Relaxed structures from a DFT study of an adlayer of NO on Si-terminated NbSi2(10-12)

They can include metastable forms and reference structures, such as a clean host or a free molecule. Learned potentials proposed many of the starting structures, and made any amorphous part.

A slab (N20Nb27O20Si60), relaxed in rev-vdW-DF2 with the first 45 atoms held:
127
Lattice="14.3393 0 0 -4.658 10.7008 0 0 0 25" pbc="T T F"
Si 10.837 1.617 6
Si 6.56 2.243 6.037
Si -0.275 5.184 6
Si 9.787 5.81 6.037
Si 2.952 8.751 6
Si -1.325 9.377 6.037
Si 13.782 0.504 6.487
Si 2.67 4.071 6.487
Si 5.897 7.638 6.487
Nb 8.364 0.541 6.881
Si 4.105 1.081 6.863
Nb 11.592 4.108 6.881
Si 7.332 4.648 6.863
Nb 0.479 7.674 6.881
Si 10.559 8.215 6.863
Nb 0.284 2.986 7.313
Nb 3.511 6.553 7.313
Nb 6.738 10.12 7.313
Nb 1.702 0.082 7.744
Nb 4.929 3.648 7.744
Nb 8.156 7.215 7.744
Si 9.119 3.031 7.763
Si -1.993 6.598 7.763
Si 1.234 10.165 7.763
Si 12.238 1.901 8.138
Si 1.126 5.468 8.138
Si 4.353 9.035 8.138
Si 6.803 2.023 8.588
Si 2.526 2.649 8.626
Si 10.03 5.59 8.588
Si 5.753 6.216 8.626
Si -1.082 9.157 8.588
Si 8.981 9.783 8.626
Si 9.748 0.911 9.076
Si -1.364 4.478 9.076
Si 1.863 8.045 9.076
Nb 4.331 0.947 9.47
Si 0.071 1.487 9.451
Nb 7.558 4.514 9.47
Si 3.298 5.054 9.451
Nb 10.785 8.081 9.47
Si 6.525 8.621 9.451
Nb 10.589 3.393 9.901
Nb -0.523 6.96 9.901
Nb 2.704 10.526 9.901
Si 5.092 3.445 10.302
Nb 0.908 4.08 10.345
Si 8.292 7.016 10.326
Nb 4.091 7.604 10.33
Si -2.788 10.584 10.274
Nb 12.002 0.5 10.381
Si 11.43 5.875 10.674
Si 0.344 9.412 10.686
Si 8.246 2.282 10.813
Si 2.788 2.428 11.141
Si 9.277 9.632 11.135
Si 6.063 6.061 11.232
Si 1.688 6.617 11.161
Si 4.949 10.154 11.232
Si 12.829 3.101 11.25
Si -2.131 8.425 11.494
Si 5.825 1.339 11.588
Si 9.092 4.804 11.651
Nb 0.416 1.437 12.035
Si -0.737 5.474 12.017
Si 10.366 1.845 12.058
Nb 3.565 4.801 12.117
Nb 6.827 8.534 12.089
Si 2.479 9.134 12.135
Nb 3.31 0.155 12.367
Nb 9.719 7.401 12.447
Nb 6.502 3.82 12.49
Si 3.948 7.433 12.874
Si 12.575 0.457 12.975
Si 1.154 4.053 12.96
Nb 11.31 4.693 13.026
Nb 0.034 8.227 13.05
Nb 8.005 0.716 13.146
Si -3.604 9.779 13.246
N 4.848 3.825 13.536
N 6.749 10.108 13.648
Si 5.546 0.083 13.679
N 0.361 2.64 13.733
N 3.219 6.133 13.717
O 8.173 7.994 13.722
N 9.756 2.01 13.846
N -1.174 6.352 13.76
N 8.38 6.576 13.783
N 5.335 7.994 13.769
Si 12.248 2.491 14.04
Si -2.626 7.42 13.987
N 3.428 1.305 14.1
Si 6.816 5.842 14.146
Si 1.145 6.063 14.142
N -1.803 9.084 14.228
N 9.322 10.47 14.209
Si 9.235 3.678 14.327
N 7.499 3.859 14.341
Si 3.053 2.996 14.38
Si 5.166 9.704 14.387
O 4.646 0.942 14.847
O -0.572 2.834 14.785
O 5.781 7.015 14.764
N 0.914 8.551 14.757
O 10.823 1.855 14.907
O 4.507 3.707 14.899
N 7.298 0.921 14.953
N 11.535 4.529 14.964
O -0.386 5.963 14.956
O 2.569 6.102 15.043
O 6.678 9.805 15.135
O 13.911 0.22 15.36
O 7.016 4.787 15.421
O -1.516 9.393 15.509
N 10.836 7.189 15.672
O 1.382 8.697 15.833
N 3.903 9.381 15.796
N -2.717 10.576 16.049
O 7.052 1.146 16.087
N 2.198 3.067 16.069
O 11.787 4.428 16.12
N 9.173 3.245 16.205
O 10.426 8.168 16.228
O 1.332 3.806 16.409
O 3.927 9.935 16.843
O 2.17 0.194 17.116
O 9.289 3.942 17.142

A slab (N20Nb27O20Si60), relaxed in rev-vdW-DF2 with the first 45 atoms held:
127
Lattice="14.3393 0 0 -4.658 10.7008 0 0 0 25" pbc="T T F"
Si 10.837 1.617 6
Si 6.56 2.243 6.037
Si -0.275 5.184 6
Si 9.787 5.81 6.037
Si 2.952 8.751 6
Si -1.325 9.377 6.037
Si 13.782 0.504 6.487
Si 2.67 4.071 6.487
Si 5.897 7.638 6.487
Nb 8.364 0.541 6.881
Si 4.105 1.081 6.863
Nb 11.592 4.108 6.881
Si 7.332 4.648 6.863
Nb 0.479 7.674 6.881
Si 10.559 8.215 6.863
Nb 0.284 2.986 7.313
Nb 3.511 6.553 7.313
Nb 6.738 10.12 7.313
Nb 1.702 0.082 7.744
Nb 4.929 3.648 7.744
Nb 8.156 7.215 7.744
Si 9.119 3.031 7.763
Si -1.993 6.598 7.763
Si 1.234 10.165 7.763
Si 12.238 1.901 8.138
Si 1.126 5.468 8.138
Si 4.353 9.035 8.138
Si 6.803 2.023 8.588
Si 2.526 2.649 8.626
Si 10.03 5.59 8.588
Si 5.753 6.216 8.626
Si -1.082 9.157 8.588
Si 8.981 9.783 8.626
Si 9.748 0.911 9.076
Si -1.364 4.478 9.076
Si 1.863 8.045 9.076
Nb 4.331 0.947 9.47
Si 0.071 1.487 9.451
Nb 7.558 4.514 9.47
Si 3.298 5.054 9.451
Nb 10.785 8.081 9.47
Si 6.525 8.621 9.451
Nb 10.589 3.393 9.901
Nb -0.523 6.96 9.901
Nb 2.704 10.526 9.901
Nb 11.993 0.47 10.292
Si 5.117 3.428 10.283
Nb 0.902 4.064 10.278
Si 8.302 6.982 10.321
Nb 4.097 7.596 10.323
Si -2.823 10.6 10.345
Si 11.428 5.888 10.711
Si 0.332 9.398 10.722
Si 8.222 2.298 10.767
Si 2.834 2.413 11.125
Si 6.039 6.024 11.226
Si 1.67 6.6 11.153
Si 9.188 9.552 11.158
Si 4.936 10.145 11.204
Si 12.844 3.071 11.279
Si 9.092 4.829 11.637
Si -2.121 8.474 11.622
Si 5.756 1.297 11.651
Si -0.728 5.381 11.93
Nb 3.609 4.837 12.04
Nb 0.326 1.392 12.1
Si 10.293 1.865 12.087
Nb 6.785 8.449 12.059
Si 2.415 9.195 12.158
Nb 3.297 0.181 12.525
Nb 9.741 7.342 12.516
Nb 6.452 3.808 12.568
Si 1.253 3.886 12.734
Si 12.353 0.604 12.796
Nb 7.998 0.79 12.947
Si 3.818 7.468 12.888
Nb 11.337 4.612 13.078
Nb 0.102 8.046 13.06
Si -3.711 9.809 13.216
N 4.696 3.65 13.426
N 7.874 7.093 13.429
N -1.093 6.094 13.643
N 7.029 9.909 13.586
Si 2.743 2.374 13.748
N 3.213 6.062 13.696
Si 5.53 0.011 13.827
N 5.207 8.054 13.779
N 9.58 2.111 13.895
Si 6.634 5.993 14.032
Si 1.219 5.789 14.064
Si -2.598 7.07 14.114
Si 12.057 2.308 14.286
O 8.852 7.585 14.338
Si 5.267 9.793 14.281
Si 9.165 3.799 14.356
N 7.428 3.913 14.402
N -2.32 10.348 14.442
N 0.218 1.99 14.505
O 4.084 3.126 14.563
N 6.989 0.958 14.747
O -0.324 5.647 14.841
O 5.589 7.07 14.794
N 1.016 8.201 14.756
N 9.539 9.874 14.774
O 10.556 1.711 14.947
N 11.694 4.2 14.95
N -1.502 8.334 14.914
O 2.592 5.864 15.03
O 6.78 9.771 15.059
N 1.31 2.341 15.152
O 13.41 2.108 15.309
O 7.07 5.032 15.323
N 3.861 9.863 15.612
O -2.401 10.638 15.619
N 4.874 -0.001 15.713
O 7.027 1.472 15.843
N 11.01 6.857 15.828
O 1.389 8.235 15.874
O 9.773 10.15 15.885
O -1.319 8.504 16.103
O 11.849 4.153 16.152
O 1.36 2.727 16.317
N 9.1 3.493 16.284
O 5.151 0.711 16.588
O 3.971 10.52 16.598
O -2.831 7.133 16.864
O 9.028 4.26 17.162
